Relaxed structures: Pnma Pd3B(001) on F-43m BeTe(110)

1 cell of Pd3B(001) on 2 of BeTe(110), with [100] along [001]; the film is strained by +4.9% and +3.1% in the plane and −4.2% along its normal. The learned potential PET-MAD placed the film on the substrate, for up to three pairs of terminations. DFT then relaxed up to 6 Å on each side of the interface, with the rest of the substrate held and the rest of the film rigid, and the same atoms of each slab alone.

The interface (10 B, 20 Be, 30 Pd and 20 Te atoms), relaxed in r2SCAN+rVV10:
80
Lattice="0 5.6448 0 -7.983 0 0 0 0 43.2" pbc="T T F"
Te -7.978 1.301 6.726
Te -3.986 1.301 6.726
Be -5.982 2.413 7.367
Be -1.99 2.413 7.367
Be -7.981 0.013 8.808
Be -3.989 0.013 8.808
Te -5.985 4.237 8.89
Te -1.993 4.237 8.89
Te -7.981 1.399 10.855
Te -3.989 1.399 10.855
Be -5.985 2.812 10.881
Be -1.994 2.812 10.881
Be -3.991 0 12.851
Be 0 0 12.851
Te -5.987 4.234 12.851
Te -1.996 4.234 12.851
Te -3.991 1.411 14.847
Te 0 1.411 14.847
Be -5.987 2.822 14.847
Be -1.996 2.822 14.847
Be -3.991 0 16.843
Be 0 0 16.843
Te -5.987 4.234 16.843
Te -1.996 4.234 16.843
Te -3.991 1.411 18.838
Te 0 1.411 18.838
Be -5.987 2.822 18.838
Be -1.996 2.822 18.838
Te -5.989 4.249 20.803
Te -1.998 4.249 20.804
Be -3.994 0.014 20.852
Be -0.002 0.014 20.859
Be -5.988 2.785 22.727
Be -2.002 2.785 22.728
Te -3.995 1.42 22.861
Te -0.004 1.441 22.871
Te -5.993 4.326 24.611
Te -2 4.326 24.612
Be -3.997 0.102 24.983
Be -0.004 0.191 25.01
Pd -5.461 2.577 26.616
Pd -2.541 2.577 26.615
Pd -0.007 4.036 26.573
B -4 1.147 26.791
Pd -0.01 1.219 27.085
Pd -5.434 5.361 27.156
Pd -2.566 5.36 27.156
B -4.001 3.761 27.732
B -0.011 5.126 28.394
Pd -4.001 1.822 28.835
Pd -6.602 3.495 28.936
Pd -1.397 3.49 28.933
Pd -6.6 0.682 29.498
Pd -1.404 0.679 29.501
Pd -3.997 4.653 29.59
B -0.008 2.289 29.995
B -4.001 1.027 30.824
Pd -5.404 2.625 31.231
Pd -2.604 2.635 31.227
Pd -0.013 4.328 31.157
Pd -5.401 5.461 31.836
Pd -2.604 5.476 31.849
Pd -0.016 1.483 31.905
B -4.004 3.859 32.236
B -0.01 5.099 33.081
Pd -3.999 1.827 33.497
Pd -6.59 3.506 33.523
Pd -1.414 3.5 33.522
Pd -6.61 0.697 34.139
Pd -1.39 0.692 34.148
Pd -4.003 4.678 34.182
B -0.007 2.367 34.705
B -4.005 1.111 35.448
Pd -0.012 4.242 35.786
Pd -5.434 2.639 35.927
Pd -2.569 2.64 35.927
B -4 4.037 36.292
Pd -5.433 5.494 36.431
Pd -2.575 5.499 36.434
Pd -0.012 1.424 36.477

The strained slab of Pnma Pd3B(001) alone (10 B and 30 Pd atoms), relaxed in r2SCAN+rVV10:
40
Lattice="0 5.6448 0 -7.983 0 0 0 0 23.04" pbc="T T F"
Pd -5.444 2.702 6.632
Pd -2.567 2.703 6.631
Pd -0.013 4.258 6.613
B -4.005 1.242 6.75
Pd -5.44 5.491 7.15
Pd -2.569 5.492 7.148
Pd -0.014 1.476 7.296
B -4.005 3.941 7.593
B -0.014 5.22 8.368
Pd -4.005 1.886 8.865
Pd -6.604 3.538 8.928
Pd -1.403 3.535 8.926
Pd -6.591 0.701 9.524
Pd -1.42 0.699 9.526
Pd -4.001 4.686 9.551
B -0.013 2.311 9.972
B -4.003 1.058 10.794
Pd -5.41 2.673 11.222
Pd -2.603 2.682 11.219
Pd -0.015 4.346 11.161
Pd -5.404 5.495 11.831
Pd -2.607 5.51 11.845
Pd -0.019 1.517 11.901
B -4.006 3.893 12.232
B -0.012 5.133 13.077
Pd -4.001 1.861 13.493
Pd -6.593 3.54 13.519
Pd -1.417 3.534 13.518
Pd -6.613 0.731 14.135
Pd -1.392 0.726 14.144
Pd -4.006 4.712 14.178
B -0.01 2.401 14.701
B -4.007 1.145 15.444
Pd -0.014 4.276 15.782
Pd -5.437 2.672 15.922
Pd -2.572 2.674 15.922
B -4.003 4.071 16.288
Pd -5.436 5.528 16.427
Pd -2.578 5.533 16.43
Pd -0.015 1.458 16.473
